Relaxed point defects in KBiW2O8 (C2/c)

Each is one defect in a periodic cell, named by the atoms that it adds and removes. Nearby atoms may have rearranged, and its site needn't be the most stable one. Unless it was free, the lattice is the bulk crystal's, which may come from another functional.

Nb in place of one W atom (Bi8K8NbO64W15, charge -1), loosely relaxed in r2SCAN:
96
Lattice="10.8396 0 -0.2203 1.0438 0 11.4732 4.8979 -10.6275 -5.8468" pbc="T T T"
K 14.509 -8.442 -4.613
W 6.908 -10.624 -4.358
O 11.507 -8.978 -3.882
O 4.832 -6.076 -3.318
O 8.231 -9.492 -3.189
O 12.883 -6.469 -3.044
O 5.536 -9.894 -2.657
O 9.63 -6.97 -2.302
O 13.786 -9.787 -2.092
O 8.33 -4.477 -1.97
W 8.846 -10.62 -1.704
Bi 12.153 -8.197 -1.651
K 6.658 -7.484 -1.579
Nb 3.386 -5.295 -1.557
W 9.858 -5.318 -1.546
Bi 6.592 -2.992 -1.548
O 10.353 -9.77 -1.272
O 4.991 -4.447 -1.111
O 14.321 -7.083 -1.011
O 9.115 -1.643 -0.955
O 7.765 -9.894 -0.477
O 11.196 -6.432 -0.381
O 2.299 -4.524 -0.25
O 5.76 -1.137 -0.259
O 10.443 -4.182 -0.065
O 5.069 -9.5 0.052
O 8.488 -6.067 0.154
O 3.08 -0.724 0.259
O 12.637 -8.975 0.532
O 7.22 -3.664 0.618
O 11.336 -0.86 0.843
O 5.904 -6.183 0.945
W 11.826 -5.279 1.088
W 6.401 -10.625 1.217
K 9.643 -8.438 1.231
Bi 9.616 -2.396 1.237
W 6.383 -0.002 1.219
Bi 4.138 -7.698 1.305
W 7.418 -5.326 1.377
K 4.188 -3.128 1.356
O 13.293 -6.188 1.596
O 7.895 -0.871 1.646
O 11.985 -3.634 1.879
O 6.665 -8.982 1.968
O 10.712 -6.009 2.305
O 14.164 -9.495 2.444
O 5.307 -0.732 2.446
O 8.739 -4.184 2.54
O 8.033 -6.447 2.855
O 11.475 -9.909 2.967
O 2.618 -1.122 2.965
O 6.057 -4.581 3.064
O 10.18 -1.658 3.439
O 4.759 -6.962 3.55
O 8.889 -9.764 3.763
O 3.471 -4.439 3.855
K 12.582 -7.489 4.035
W 9.378 -5.318 4.007
Bi 12.596 -2.925 4.064
Bi 7.165 -8.244 4.16
K 7.168 -2.177 4.168
W 10.407 -0.006 4.192
W 4.98 -5.312 4.29
O 10.88 -4.443 4.451
O 5.444 -9.737 4.564
O 9.607 -6.969 4.767
O 4.163 -1.654 4.893
O 13.699 -9.911 5.147
O 8.296 -4.587 5.228
O 11.726 -1.129 5.36
O 6.311 -6.441 5.455
O 11.011 -9.501 5.666
O 14.442 -6.039 5.754
O 5.595 -4.19 5.776
O 9.033 -0.738 5.889
O 13.122 -3.653 6.22
O 7.71 -8.969 6.361
O 11.84 -6.159 6.549
O 6.446 -0.869 6.691
W 6.926 -5.322 6.939
Bi 10.167 -7.687 6.982
W 13.371 -5.314 6.987
K 10.128 -3.151 6.988
Bi 4.709 -2.406 7.091
W 7.962 -0.017 7.124
O 8.459 -6.163 7.355
O 3.003 -0.885 7.491
O 7.139 -3.663 7.698
O 11.26 -0.716 8.066
O 3.8 -4.159 8.362
O 8.576 -1.129 8.595
O 11.962 -4.579 8.699
O 5.261 -1.662 9.281
W 9.882 -0.001 9.767
K 2.263 -2.192 10.021
W 5.501 -0.008 10.038

Nb in place of one W atom (Bi8K8NbO64W15, charge +1), loosely relaxed in r2SCAN:
96
Lattice="10.8396 0 -0.2203 1.0438 0 11.4732 4.8979 -10.6275 -5.8468" pbc="T T T"
W 11.283 -10.607 -4.626
K 14.52 -8.511 -4.645
O 11.471 -8.958 -3.868
O 8.211 -9.516 -3.172
O 4.947 -6.088 -3.223
O 12.851 -6.575 -3.132
O 5.511 -9.908 -2.652
O 9.635 -6.957 -2.259
O 13.754 -9.78 -2.088
O 8.409 -4.401 -1.958
Nb 3.519 -5.596 -1.947
Bi 12.081 -8.263 -1.656
W 15.276 -10.626 -1.647
K 6.788 -7.561 -1.572
W 9.905 -5.294 -1.563
Bi 6.715 -2.825 -1.505
O 10.331 -9.796 -1.255
O 14.272 -7.11 -1.043
O 4.762 -4.309 -0.967
O 8.919 -1.683 -0.931
O 3.311 -4.168 -0.566
O 7.742 -9.913 -0.468
O 11.303 -6.365 -0.403
O 5.787 -1.114 -0.28
O 10.573 -4.154 -0.089
O 5.038 -9.482 0.059
O 8.567 -6.007 0.18
O 3.088 -0.697 0.268
O 12.568 -8.967 0.553
O 7.175 -3.674 0.647
O 11.335 -0.895 0.839
O 5.949 -6.247 0.89
K 9.571 -8.531 1.246
W 11.684 -5.35 1.196
W 12.813 -10.626 1.274
Bi 4.181 -7.697 1.321
Bi 9.634 -2.377 1.258
W 7.423 -5.333 1.377
O 13.3 -6.02 1.457
W 1.998 -0.001 1.496
K 4.303 -3.04 1.558
O 7.906 -0.828 1.642
O 11.89 -3.678 1.918
O 6.567 -8.986 1.995
O 14.166 -9.519 2.437
O 10.693 -6.189 2.416
O 5.319 -0.715 2.446
O 8.772 -4.227 2.538
O 8.004 -6.466 2.871
O 11.457 -9.904 2.964
O 2.601 -1.144 2.973
O 6.059 -4.619 3.071
O 10.152 -1.659 3.447
O 4.739 -6.972 3.555
O 8.87 -9.732 3.764
O 3.467 -4.419 3.851
K 12.604 -7.538 4.043
W 9.311 -5.339 4.049
Bi 12.543 -2.911 4.043
W 10.372 -10.619 4.188
Bi 7.142 -8.257 4.176
K 7.172 -2.143 4.152
W 3.92 -0.014 4.154
W 4.954 -5.312 4.296
O 10.816 -4.482 4.462
O 5.456 -9.839 4.589
O 9.49 -6.976 4.84
O 4.134 -1.679 4.901
O 13.703 -9.867 5.135
O 8.22 -4.56 5.268
O 11.686 -1.118 5.368
O 6.279 -6.437 5.525
O 11.008 -9.488 5.668
O 14.397 -6.032 5.7
O 5.585 -4.175 5.771
O 8.998 -0.714 5.898
O 13.001 -3.68 6.183
O 7.675 -8.975 6.388
O 11.788 -6.213 6.502
O 6.414 -0.878 6.679
W 7.001 -5.259 6.887
W 13.297 -5.321 6.91
Bi 10.169 -7.722 6.98
K 10.147 -3.127 6.978
Bi 4.721 -2.381 7.069
W 1.459 -0.014 7.082
O 8.512 -6.067 7.357
O 2.976 -0.869 7.499
O 7.08 -3.646 7.721
O 11.228 -0.76 8.08
O 3.783 -4.261 8.247
O 8.522 -1.142 8.602
O 12.017 -4.613 8.656
O 5.228 -1.628 9.273
W 9.859 -0.004 9.764
K 2.394 -2.183 10.004

Nb in place of one W atom (Bi8K8NbO64W15, atomic moments summing to 0.9 μB), loosely relaxed in r2SCAN:
96
Lattice="10.8396 0 -0.2203 1.0438 0 11.4732 4.8979 -10.6275 -5.8468" pbc="T T T"
W 11.291 -10.605 -4.627
K 14.541 -8.456 -4.648
O 11.51 -8.967 -3.868
O 8.2 -9.513 -3.172
O 4.92 -6.051 -3.228
O 12.852 -6.571 -3.138
O 5.51 -9.921 -2.654
O 9.628 -6.955 -2.253
O 13.758 -9.77 -2.081
O 8.393 -4.399 -1.971
Nb 3.569 -5.581 -1.937
Bi 12.101 -8.238 -1.661
K 6.769 -7.552 -1.599
W 9.886 -5.29 -1.556
Bi 6.651 -2.839 -1.539
O 10.327 -9.783 -1.262
O 14.265 -7.112 -1.041
O 4.725 -4.28 -0.883
O 8.954 -1.679 -0.931
O 3.26 -4.098 -0.578
O 7.739 -9.912 -0.468
O 11.287 -6.369 -0.39
O 5.791 -1.12 -0.277
O 10.575 -4.15 -0.09
O 5.036 -9.482 0.059
O 8.568 -5.987 0.182
O 3.091 -0.703 0.266
O 12.57 -8.967 0.556
O 7.175 -3.672 0.651
O 11.338 -0.909 0.842
O 5.956 -6.276 0.856
K 9.561 -8.53 1.243
W 11.681 -5.347 1.197
W 12.815 -10.625 1.279
Bi 4.187 -7.707 1.304
Bi 9.625 -2.382 1.255
W 7.404 -5.331 1.383
O 13.299 -6.007 1.454
W 1.998 -0.01 1.494
K 4.295 -3.039 1.567
O 7.904 -0.846 1.643
O 11.882 -3.678 1.926
O 6.571 -8.989 1.993
O 14.171 -9.526 2.438
O 10.697 -6.19 2.43
O 5.319 -0.706 2.446
O 8.77 -4.229 2.553
O 8.005 -6.469 2.859
O 11.464 -9.895 2.965
O 6.042 -4.647 3.023
O 2.61 -1.148 2.968
O 10.118 -1.655 3.45
O 4.733 -6.994 3.547
O 8.876 -9.741 3.764
O 3.472 -4.407 3.848
W 9.333 -5.347 4.047
K 12.611 -7.55 4.058
Bi 12.575 -2.938 4.061
W 10.38 -10.616 4.191
Bi 7.139 -8.225 4.188
K 7.163 -2.168 4.155
W 3.922 -0.012 4.155
W 10.373 -0.005 4.201
W 4.961 -5.333 4.297
O 10.839 -4.479 4.467
O 5.455 -9.827 4.593
O 9.485 -6.995 4.826
O 4.146 -1.671 4.898
O 13.706 -9.875 5.141
O 8.258 -4.574 5.294
O 11.683 -1.119 5.368
O 6.291 -6.422 5.468
O 11.016 -9.495 5.667
O 14.387 -6.042 5.677
O 5.571 -4.165 5.733
O 9 -0.716 5.902
O 13.017 -3.68 6.195
O 7.672 -8.989 6.38
O 11.786 -6.206 6.513
O 6.414 -0.866 6.679
W 13.311 -5.335 6.919
W 7.046 -5.215 6.871
Bi 10.133 -7.699 6.994
K 10.163 -3.128 6.979
Bi 4.75 -2.429 7.075
W 1.464 -0.017 7.084
O 8.472 -6.196 7.392
O 2.977 -0.87 7.498
O 7.021 -3.573 7.721
O 11.229 -0.762 8.084
O 3.795 -4.265 8.24
O 8.515 -1.145 8.613
O 12.005 -4.611 8.666
O 5.253 -1.632 9.276
W 9.87 -0.009 9.77
K 2.4 -2.188 9.995

Nb in place of one W atom (Bi8K8NbO64W15, charge +2, atomic moments summing to 0.8 μB), loosely relaxed in r2SCAN:
96
Lattice="10.8396 0 -0.2203 1.0438 0 11.4732 4.8979 -10.6275 -5.8468" pbc="T T T"
K 14.517 -8.56 -4.691
W 11.281 -10.606 -4.62
W 6.894 -10.622 -4.347
O 11.44 -8.946 -3.867
O 4.942 -6.171 -3.292
O 8.214 -9.518 -3.168
O 12.889 -6.654 -3.191
O 5.506 -9.898 -2.65
O 9.646 -6.985 -2.248
O 13.748 -9.753 -2.084
Nb 3.522 -5.741 -2.089
O 8.437 -4.405 -1.97
W 15.266 -10.605 -1.644
Bi 12.026 -8.302 -1.647
K 6.805 -7.56 -1.576
W 9.916 -5.321 -1.561
Bi 6.841 -2.781 -1.48
O 10.335 -9.798 -1.237
O 14.306 -7.075 -1.017
O 8.874 -1.696 -0.942
O 4.776 -4.402 -0.842
O 3.464 -4.208 -0.604
O 7.739 -9.912 -0.469
O 11.277 -6.375 -0.38
O 5.795 -1.125 -0.265
O 10.591 -4.14 -0.11
O 5.033 -9.462 0.06
O 8.567 -5.985 0.18
O 3.079 -0.718 0.282
O 12.529 -8.968 0.559
O 7.183 -3.657 0.679
O 11.322 -0.866 0.842
O 5.944 -6.229 0.873
W 11.667 -5.316 1.192
W 12.791 -10.626 1.268
K 9.571 -8.513 1.264
Bi 4.215 -7.694 1.333
Bi 9.652 -2.372 1.291
O 13.326 -5.891 1.372
W 7.423 -5.324 1.383
K 4.3 -3 1.609
O 7.918 -0.797 1.645
O 11.835 -3.628 1.922
O 6.538 -8.966 1.996
O 14.152 -9.516 2.43
O 10.727 -6.18 2.437
O 8.781 -4.229 2.55
O 5.327 -0.708 2.464
O 8.013 -6.472 2.861
O 11.452 -9.949 2.963
O 2.6 -1.141 2.982
O 6.053 -4.634 3.07
O 10.143 -1.646 3.453
O 4.692 -6.965 3.561
O 8.865 -9.755 3.77
W 14.753 -10.617 3.897
O 3.458 -4.393 3.853
K 12.605 -7.534 4.05
W 9.33 -5.353 4.04
Bi 12.532 -2.886 4.036
K 7.171 -2.148 4.15
Bi 7.163 -8.253 4.179
W 3.917 -0.016 4.161
W 4.935 -5.307 4.298
O 10.817 -4.49 4.482
O 5.458 -9.856 4.583
O 9.486 -6.994 4.825
O 4.125 -1.678 4.911
O 13.697 -9.869 5.12
O 8.223 -4.575 5.27
O 11.673 -1.1 5.367
O 6.268 -6.44 5.503
O 10.998 -9.501 5.669
O 14.393 -5.979 5.715
O 5.59 -4.161 5.761
O 8.985 -0.69 5.889
O 13.008 -3.644 6.198
O 7.716 -8.967 6.382
O 11.787 -6.191 6.497
O 6.408 -0.911 6.674
W 7.045 -5.245 6.825
W 13.272 -5.279 6.916
Bi 10.174 -7.753 6.974
K 10.15 -3.119 6.963
Bi 4.713 -2.388 7.075
W 1.455 -0.001 7.079
O 8.518 -6.076 7.359
O 2.976 -0.843 7.498
O 7.057 -3.694 7.75
O 11.227 -0.752 8.078
O 3.746 -4.251 8.339
O 8.54 -1.152 8.577
O 12.042 -4.663 8.653
O 5.207 -1.663 9.305
K 2.296 -2.128 9.988
W 5.465 -0.023 10.042
